Relaxed structures: amorphous Ge25In7Se68

A learned potential made each cell by melting and quenching, and DFT then relaxed it at 0 K.

A cell of the glass, with its volume free (Ge25In6Se67), relaxed in r2SCAN+rVV10:
98
Lattice="14.3569 0 0 0 14.3569 0 0 0 14.3569" pbc="T T T"
Se 1.129 4.288 0.291
Se 11.977 6.766 0.331
Se 3.292 11.514 0.299
Se 7.383 13.597 0.341
Se 1.048 10.985 0.571
Se 4.053 1.406 0.68
In 7.211 3.462 0.659
Se 6.644 10.024 0.733
Ge 1.819 2.048 0.89
Se 3.45 8.098 1.028
Se 8.356 5.925 1.37
Se 11.116 8.67 1.381
Ge 4.624 6.163 1.647
Se 10.638 0.7 1.694
Ge 7.474 11.936 2.025
Se 14.144 4.444 2.253
Se 9.669 11.216 2.495
Se 6.723 6.953 2.695
Se 7.006 2.209 3.035
Se 1.098 1.964 3.153
Ge 2.787 8.644 3.238
Se 12.906 12.314 3.218
Ge 10.727 13.254 3.231
Ge 9.376 1.692 3.442
Se 3.564 4.881 3.373
Se 0.605 7.847 3.611
Se 1.93 14.105 3.594
Ge 1.316 5.59 3.73
Se 6.108 12.788 3.73
Se 2.813 10.957 3.75
Se 10.164 3.795 4.093
Ge 14.193 13.709 4.662
Se 4.333 7.826 4.85
Se 12.196 6.398 4.934
Se 9.505 14.231 5.022
Se 13.083 1.387 5.219
In 7.804 3.861 5.259
Se 6.427 11.13 5.368
Ge 4.236 10.142 5.45
Se 9.4 10.335 5.742
Se 1.251 4.827 5.993
Se 11.72 10.347 6.105
Se 6.904 6.064 6.19
Se 10.383 6.712 6.399
Se 5.018 14.084 6.609
Ge 13.599 5.806 6.749
Se 0.075 12.804 6.868
Se 8.074 2.13 7.154
Se 4.279 3.356 7.267
Ge 13.477 0.546 7.394
Se 3.09 10.625 7.446
Ge 11.551 8.482 7.535
Ge 5.843 1.67 7.696
Se 12.37 4.16 8.013
Ge 5.503 5.307 7.966
Ge 8.666 10.428 8.029
Se 13.788 7.813 8.058
Se 6.607 9.172 8.086
Se 3.81 6.921 8.297
Se 11.321 0.651 8.419
Se 0.992 1.631 8.398
Ge 6.052 13.042 8.509
Se 8.403 12.665 8.745
Ge 5.011 10.782 8.809
Ge 14.178 3.425 9.356
Se 10.198 9.176 9.378
Se 5.962 0.657 9.873
Se 6.567 4.991 10.041
Se 0.904 5.288 10.294
Se 9.789 3.51 10.578
Ge 11.894 0.464 10.686
In 4.408 6.29 10.756
Se 13.582 13.181 10.924
Se 11.93 6.487 10.981
Se 1.897 10.926 11.024
Ge 4.208 10.305 11.101
Se 2.704 0.569 11.173
Se 13.197 2.42 11.468
Se 2.688 4.442 11.596
Ge 0.511 0.58 11.9
Se 5.341 12.347 11.934
Se 8.926 10.792 12.164
Se 10.145 14.352 12.179
Se 4.861 8.422 12.298
Ge 9.185 2.179 12.375
In 10.207 5.326 12.495
Se 12.742 10.047 12.456
Ge 12.961 7.697 12.676
Se 0.98 7.532 12.795
Ge 0.734 9.891 12.838
Se 6.898 2.012 12.866
Ge 7.1 11.664 13.332
Se 8.1 6.785 13.433
In 3.212 13.825 13.508
Se 5.091 4.87 14.163
In 9.138 9.159 14.165
Se 0.444 0.238 14.265
Se 10.08 3.357 14.294

A cell of the glass, with its volume free (Ge25In8Se69), relaxed in r2SCAN+rVV10:
102
Lattice="14.5801 0 0 0 14.5801 0 0 0 14.5801" pbc="T T T"
Ge 4.469 5.99 0.384
Se 14.557 5.152 0.476
Ge 4.33 13.1 0.531
In 12.782 7.112 0.745
Se 6.611 12.67 1.002
Se 13.183 14.505 1.048
Se 1.633 1.849 1.145
Se 9.83 12.47 1.114
Se 6.291 7.192 1.343
Ge 12.188 12.394 1.296
Ge 7.446 0.224 1.575
Ge 4.468 9.128 1.618
Se 11.613 2.605 2.08
Se 8.257 4.112 2.135
Se 3.621 4.678 2.134
In 1.655 6.77 2.219
Se 14.266 8.665 2.171
In 14.132 3.037 2.396
In 0.814 14.001 2.502
Se 3.339 13.096 2.623
Se 11.039 6.703 2.741
Se 9.428 14.184 2.708
Se 5.89 1.281 3.051
Ge 10.471 4.387 3.07
Se 0.266 11.715 3.642
Se 12.499 11.723 3.555
In 5.156 6.323 3.709
Se 3.335 8.236 3.757
Se 0.301 5.11 3.878
Ge 7.252 2.998 3.983
Se 9.497 10.212 4.115
In 13.305 7.277 4.275
Se 0.21 1.213 4.49
Se 5.685 11.037 4.798
Se 2.356 2.049 5.056
Se 7.246 7.387 5.113
Se 9.038 2.191 5.359
Se 5.68 4.218 5.354
Se 10.132 4.264 5.431
Ge 7.557 9.735 5.46
Se 0.459 8.33 5.965
Ge 10.475 9.764 6.215
Se 3.002 12.901 6.154
Se 11.448 7.519 6.457
Ge 5.335 12.615 6.534
Se 6.606 0.071 6.55
Se 13.986 4.327 6.698
Ge 2.586 0.527 6.909
Se 3.308 6.277 7.035
Se 12.285 11.01 7.039
Ge 13.266 8.84 7.347
In 6.216 6.31 7.421
Ge 1.837 4.118 7.525
Se 8.568 10.021 7.593
Se 0.569 0.422 8.164
Se 8.7 5.91 8.287
Se 2.212 10.007 8.449
Se 5.637 8.596 8.612
Se 3.907 1.398 8.732
Se 5.879 11.856 8.713
Ge 3.414 7.96 8.756
Ge 7.01 13.93 8.793
Ge 13.611 3.841 8.936
Se 9.329 13.751 9.099
Se 12.597 1.775 9.61
Se 5.635 4.463 9.694
Se 13.461 8.329 9.657
Se 1.006 4.609 9.887
Se 11.803 5.297 9.942
Ge 2.088 0.407 10.037
Ge 0.431 10.102 10.045
Se 13.964 12.186 9.982
Ge 7.998 4.719 10.135
Se 8.826 2.489 10.187
Se 3.092 12.9 10.502
Se 5.99 0.613 10.603
Ge 11.015 3.091 10.751
Se 10.469 10.135 10.765
Se 2.991 7.111 10.955
Ge 5.036 6.055 11.393
Ge 9.267 13.309 11.428
Se 1.386 1.917 11.732
Se 6.909 7.467 11.81
Se 8.662 11.077 11.941
In 12.276 11.669 11.944
Se 1.167 9.744 12.244
Ge 12.543 5.401 12.304
Se 8.314 5.656 12.307
Se 11.256 14.099 12.288
Ge 2.197 11.889 12.468
Se 7.252 14.298 12.541
Se 0.307 5.109 12.636
Se 11.758 7.487 13.013
Se 11.323 3.478 13.07
Se 4.692 4.507 13.164
Ge 1.838 0.642 13.681
Se 4.111 11.192 13.676
Se 4.199 0.49 13.795
Se 0.675 13.146 13.771
Se 8.018 1.404 14.066
Se 12.793 10.713 14.328
Se 2.962 7.789 14.565

A cell of the glass, with its volume free (Ge25In6Se67), relaxed in r2SCAN+rVV10:
98
Lattice="14.3542 0 0 0 14.3542 0 0 0 14.3542" pbc="T T T"
Se 3.763 14.228 0.012
Se 9.485 1.473 0.148
Ge 7.434 2.695 0.112
Se 13.084 3.332 0.08
Se 3.614 7.552 0.268
Ge 13.667 12.733 0.33
Se 0.002 8.639 0.364
In 4.993 5.306 0.502
Ge 1.388 6.715 0.572
Se 6.748 12.342 0.839
Ge 3.874 1.897 1.164
Ge 5.056 10.694 1.166
Se 12.041 11.213 1.212
Ge 2.306 12.759 1.158
Ge 11.105 2.695 1.334
Se 6.182 1.812 2.043
Se 6.242 8.865 2.229
Se 0.419 13.701 2.246
Ge 13.217 9.43 2.263
Se 10.1 4.585 2.42
Se 0.915 5.863 2.724
Se 3.382 11.349 2.722
Se 2.181 2.162 2.802
Se 11.309 8.215 2.97
Se 12.065 1.375 3.067
Se 4.805 5.33 3.169
Ge 2.627 4.393 3.482
Se 8.626 13.954 4.013
Se 9.119 3.548 4.329
Se 8.707 10.136 4.276
Se 5.181 8.824 4.352
Se 0.073 9.292 4.398
Ge 10.16 1.281 4.475
In 6.095 3.293 4.475
Se 11.956 12.294 4.691
Ge 12.391 8.093 5.065
Se 12.427 5.71 5.216
Se 4.657 1.258 5.364
Ge 6.729 10.195 5.628
Se 2.386 4.615 5.807
Ge 10.383 10.925 5.76
Se 5.787 12.335 5.791
Se 2.163 12.318 6.043
In 14.001 11.693 6.173
Ge 7.539 13.989 6.273
Se 0.818 1.346 6.514
Ge 2.974 2.425 6.597
Se 6.526 4.76 6.613
Se 10.912 1.628 6.722
Se 3.63 8.453 6.886
Se 11.325 9.068 6.953
Se 12.324 5.049 7.418
Ge 2.582 10.519 7.48
Se 9.327 12.249 7.513
Se 7.24 9.201 7.768
Se 9.959 5.063 7.886
Ge 10.955 13.989 7.988
Se 0.347 9.734 8.071
Ge 5.946 3.386 8.428
Se 13.148 13.094 8.419
Ge 5.053 9.073 8.717
Ge 0.162 0.801 8.759
Se 3.654 2.837 8.808
Se 7.513 1.62 8.911
Se 3.927 11.1 9.345
Se 13.214 2.445 9.779
Se 10.63 10.586 10.039
Se 10.41 0.308 10.201
Ge 10.228 5.49 10.22
Se 0.33 10.537 10.312
Se 7.219 12.662 10.328
Se 1.667 14.141 10.31
Se 6.411 4.698 10.361
Se 12.499 5.963 10.485
Se 5.055 7.573 10.5
Se 8.727 7.208 10.901
Ge 9.526 12.568 10.887
Ge 7.733 2.837 10.952
Se 0.829 8.485 11.346
Se 7.004 10.553 11.309
Se 9.916 3.537 11.59
Se 1.988 1.591 11.763
Se 11.624 9.72 11.954
In 3.324 8.724 12.097
In 13.8 1.653 12.293
Se 6.669 1.455 12.582
Ge 9.95 8.174 12.682
Se 0.992 5.634 12.889
In 12.726 5.589 13.008
Se 9.653 12.565 13.238
Se 12.407 13.995 13.157
Se 4.246 10.865 13.279
Ge 7.823 11.114 13.491
Se 1.213 11.788 13.643
Se 3.506 3.478 13.853
Se 7.463 5.034 14.208
Se 10.905 6.766 14.328
Se 8.387 8.967 14.308

A cell of the glass, with its volume free (Ge25In8Se69), relaxed in r2SCAN+rVV10:
102
Lattice="14.4702 0 0 0 14.4702 0 0 0 14.4702" pbc="T T T"
Se 9.793 1.009 0.447
Se 9.23 11.563 0.647
Ge 2.214 1.714 0.9
Se 1.363 4.005 0.915
Se 1.992 8.441 0.927
Se 5.032 5.868 1.029
Se 9.139 7.413 1.034
Ge 11.387 8.18 1.273
Se 6.156 13.583 1.344
Ge 2.099 10.755 1.429
In 11.646 4.393 1.493
Se 14.431 11.634 1.631
Se 13.068 6.589 1.7
Se 5.996 9.755 1.989
Ge 7.388 11.746 2.13
Ge 10.729 0.76 2.536
Se 12.744 2.144 2.495
Ge 10.446 11.506 2.678
Se 9.389 4.717 2.754
Se 12.035 13.246 2.828
Se 2.237 0.691 3.104
Ge 5.023 4.933 3.218
Se 11.617 9.523 3.222
In 4.349 13.471 3.167
Se 5.913 2.758 3.305
Se 2.783 11.243 3.723
Ge 5.914 8.648 4.071
Se 8.62 11.956 4.144
Se 9.167 0.984 4.268
Se 2.944 4.821 4.305
Se 6.573 6.419 4.361
Se 3.352 8.772 4.396
Ge 9.51 3.304 4.629
In 3.785 2.37 4.78
Se 5.957 13.749 5.135
Se 0.358 6.863 5.621
Se 7.522 3.725 5.934
Se 1.238 13.315 5.863
Se 11.357 3.555 6.047
Se 12.5 7.145 5.994
Se 6.612 9.789 6.019
Se 10.635 10.502 6.513
Se 12.407 14.064 6.453
Se 9.474 7.04 6.571
Se 3.498 8.677 6.698
Se 14.379 10.349 7
Ge 4.57 13.817 7.013
Se 0.113 2.435 7.142
Se 3.627 1.493 7.214
Ge 1.178 8.364 7.248
Se 2.809 12.232 7.21
Ge 12.408 9.11 7.387
Ge 0.054 0.107 7.526
Ge 7.628 8.209 7.508
In 10.779 1.512 7.572
Ge 8.409 5.158 7.6
Ge 10.86 12.588 7.672
Se 9.006 14.024 7.668
Se 6.475 6.34 8.428
Se 6.682 1.973 8.715
Se 2.967 4.538 8.666
Se 5.9 12.836 8.729
Se 13.429 5.077 8.868
Ge 0.846 3.641 9.132
Se 8.182 9.841 9.126
Se 9.705 4.189 9.363
Se 1.525 7.939 9.538
Se 11.981 8.421 9.632
Se 0.413 13.612 9.634
Se 11.478 12.016 9.854
Se 11.849 1.688 9.982
Ge 13.873 7.024 10.113
Ge 5.813 0.266 10.16
Ge 12.641 14 10.421
Ge 7.997 2.902 10.456
Se 3.609 0.759 10.741
In 4.178 3.304 10.674
Se 4.995 8.21 10.677
Se 4.371 10.492 10.72
Ge 7.337 8.676 11.023
Se 0.711 2.427 11.147
Se 9.102 1.012 11.437
Se 6.451 4.124 11.728
Se 8.83 6.957 11.676
Se 0.668 10.806 11.843
Se 7.028 0.14 12.191
Se 3.091 5.191 12.273
Se 13.983 6.913 12.443
Ge 2.85 10.346 12.561
In 0.222 4.427 12.747
Se 7.653 10.158 12.837
Se 12.305 13.535 12.771
Se 12.104 3.773 13.383
Ge 9.296 8.516 13.409
Se 3.486 8.303 13.594
Se 11.542 9.31 13.631
In 0.182 12.539 13.695
Se 0.633 0.701 13.935
In 12.341 1.353 14.27
Se 3.378 11.95 14.288
Se 4.323 2.103 14.377
Ge 3.598 4.371 14.379

A cell of the glass, with its volume free (Ge25In6Se67), relaxed in r2SCAN+rVV10:
98
Lattice="14.4978 0 0 0 14.4978 0 0 0 14.4978" pbc="T T T"
Se 9.86 3.272 0.339
Se 3.427 9.972 0.41
Ge 1.195 0.348 0.574
Ge 7.349 5.7 0.565
Se 8.102 10.337 0.804
In 5.901 9.015 0.961
Ge 9.513 8.5 1.292
Se 7.264 0.292 1.403
Se 13.929 7.851 1.422
Se 6.17 3.925 1.597
Se 3.204 14.286 1.567
Ge 8.052 2.496 1.708
In 2.637 7.819 1.807
Ge 11.932 11.129 1.851
Se 13.7 1.153 2.02
Se 10.755 13.173 2.235
In 3.442 11.791 2.314
Se 8.499 6.687 2.412
Se 5.932 12.098 2.863
Se 5.059 7.519 3.034
Se 11.041 9.265 2.975
Se 14.001 11.684 2.972
Se 1.611 5.831 3.18
Ge 12.776 13.678 3.304
Se 14.434 2.601 3.716
Se 9.184 2.619 3.792
Se 5.447 1.197 4.328
Se 2.791 10.196 4.397
Se 1.821 14.062 4.711
Ge 4.961 9.093 4.819
Ge 5.897 13.387 4.845
Se 7.147 9.929 5.003
Ge 7.664 1.391 5.142
Se 1.415 6.642 5.343
Se 8.217 13.607 5.401
Ge 0.115 0.938 5.462
Se 4.675 4.283 5.495
Se 12.467 14.389 5.505
Se 8.292 5.772 5.889
In 2.439 12.129 6.385
Ge 3.434 6.029 6.474
In 7.724 8.135 6.81
Se 10.589 8.548 6.777
Ge 6.633 4.436 6.898
Se 4.703 8.025 6.947
Se 4.934 12.609 6.853
Se 7.654 2.336 7.311
Se 0.568 1.97 7.514
Se 0.504 11.228 7.847
Se 10.648 10.638 7.957
Se 12.819 2.093 8.245
Se 13.395 6.111 8.257
Se 1.249 9.081 8.389
Se 9.84 4.95 8.456
Se 2.398 5.276 8.473
Ge 11.172 6.928 8.539
Se 4.075 1.818 8.75
Se 6.205 5.205 9.086
Se 7.299 8.801 9.25
Se 7.372 13.614 9.371
Ge 4.179 4.048 9.506
Ge 12.985 4.11 9.498
Se 11.024 13.415 9.545
Se 4.031 11.533 9.667
Ge 9.392 9.65 9.774
Ge 2.641 9.678 10.249
Se 1.274 0.083 10.523
In 5.686 0.761 10.47
Se 10.866 4.199 10.514
Se 10.946 8.039 10.584
Se 0.477 3.903 10.827
Se 12.646 12.272 10.803
Ge 9.061 13.09 10.912
Se 4.157 8.106 11.061
Ge 2.573 12.662 11.122
Ge 2.449 6.395 11.554
Se 9.082 10.883 11.746
Se 3.915 4.393 11.801
Se 1.317 10.835 11.928
Ge 13.905 14.01 11.9
Se 14.008 7.733 12.296
Se 12.53 1.375 12.45
Se 6.497 2.117 12.504
Se 4.035 14.047 12.464
Ge 14.246 2.958 12.87
Se 9.508 14.178 12.961
Se 5.902 12.715 13.12
Se 8.711 4.704 13.4
Ge 7.273 0.178 13.553
Se 1.822 2.23 13.818
Se 5.927 7.026 13.777
Se 10.601 7.416 13.971
Ge 12.612 8.624 14.037
Se 12.035 10.92 14.007
Se 0.043 13.071 14.038
Ge 0.161 6.384 14.166
Se 2.486 6.013 14.251
Se 13.209 4.485 14.364

A cell of the glass, with its volume free (Ge25In8Se69), relaxed in r2SCAN+rVV10:
102
Lattice="14.5575 0 0 0 14.5575 0 0 0 14.5575" pbc="T T T"
Ge 14.441 8.115 0.328
Se 13.768 1.426 0.431
Se 7.641 4.542 0.761
Se 2.044 13.102 0.88
Ge 5.749 0.125 1.103
Se 7.968 0.746 1.085
Se 0.625 6.081 1.234
Se 4.406 2.065 1.292
In 1.873 10.548 1.292
Se 10.623 12.491 1.474
Ge 13.19 4.85 1.58
Se 5.332 7.845 1.806
Se 8.418 11.805 1.865
Se 11.311 6.19 2.089
Se 13.902 9.795 2.093
Ge 12.952 1.581 2.631
Se 10.594 1.763 2.813
Se 4.651 5.813 2.759
Ge 6.879 4.991 3.018
Se 5.383 13.324 2.984
Ge 3.019 13.364 2.995
Se 3.409 10.008 3.309
Ge 10.91 14.019 3.3
Se 13.951 3.571 3.448
Se 2.016 0.922 3.489
Se 10.665 9.552 3.69
Se 13.259 14.069 3.748
Se 7.122 2.793 3.917
Se 8.322 6.548 4.027
Ge 9.034 11.197 4.065
Se 14.333 8.978 4.371
Se 2.404 11.736 4.584
Se 3.288 3.796 4.81
Se 6.958 10.528 5.165
Se 9.627 13.224 5.155
In 6.572 7.808 5.406
Ge 12.278 9.698 5.426
Ge 5.511 2.976 5.572
Se 11.162 4.901 5.634
Ge 2.714 1.407 5.676
Se 3.882 7.667 5.797
Se 13.369 5.396 6.188
Se 4.923 0.826 6.326
Se 12.682 11.79 6.518
Ge 3.678 5.408 6.612
Se 11.12 8.395 7.059
Se 0.965 1.197 7.173
Se 9.173 1.914 7.176
Se 5.855 4.635 7.253
Se 0.376 8.645 7.268
Ge 10.629 3.738 7.653
Ge 13.018 7.216 7.738
Ge 7.155 10.433 7.659
Se 1.689 5.183 7.819
Se 1.83 11.965 7.906
Se 7.066 8.01 8.035
Ge 14.28 10.86 8.047
Se 4.973 11.222 8.052
In 4.442 8.702 8.307
Se 9.14 11.482 8.47
Se 12.619 3.072 8.681
Ge 1.791 14.184 8.838
Se 9.256 5.191 8.987
In 9.845 0.776 9.42
Se 3.951 0.132 9.548
Se 11.327 13.178 9.614
Ge 2.578 5.772 9.988
Se 12.981 6.704 10.046
Se 14.504 14.542 10.232
Se 4.263 4.129 10.324
Se 2.966 8.067 10.274
Se 13.634 10.545 10.289
Se 7.473 14.245 10.35
Ge 10.656 6.268 10.56
Ge 8.207 11.984 10.632
Se 11.493 2.322 10.684
Se 10.091 8.589 10.667
Se 6.59 10.325 11.211
Ge 0.071 12.451 11.354
Se 1.047 5.161 11.671
Se 6.606 6.761 11.733
Ge 8.089 8.567 11.908
Ge 11.183 13.343 11.984
Se 2.22 11.98 12.1
In 3.412 14.322 12.091
Se 6.517 2.709 12.312
Ge 2.918 3.794 12.254
Se 9.538 11.714 12.549
Se 10.379 5.122 12.59
In 7.779 0.478 12.996
Se 10.425 0.79 12.954
Se 2.045 1.778 13.002
Se 13.156 12.753 13.184
Se 12.798 8.444 13.277
Se 5.525 13.485 13.561
Se 1.865 8.892 13.896
Se 3.986 5.05 14.025
In 10.833 7.072 14.228
Ge 5.638 3.377 14.344
Se 12.634 3.375 14.313
In 6.63 6.847 14.306
Se 8.64 8.671 14.285
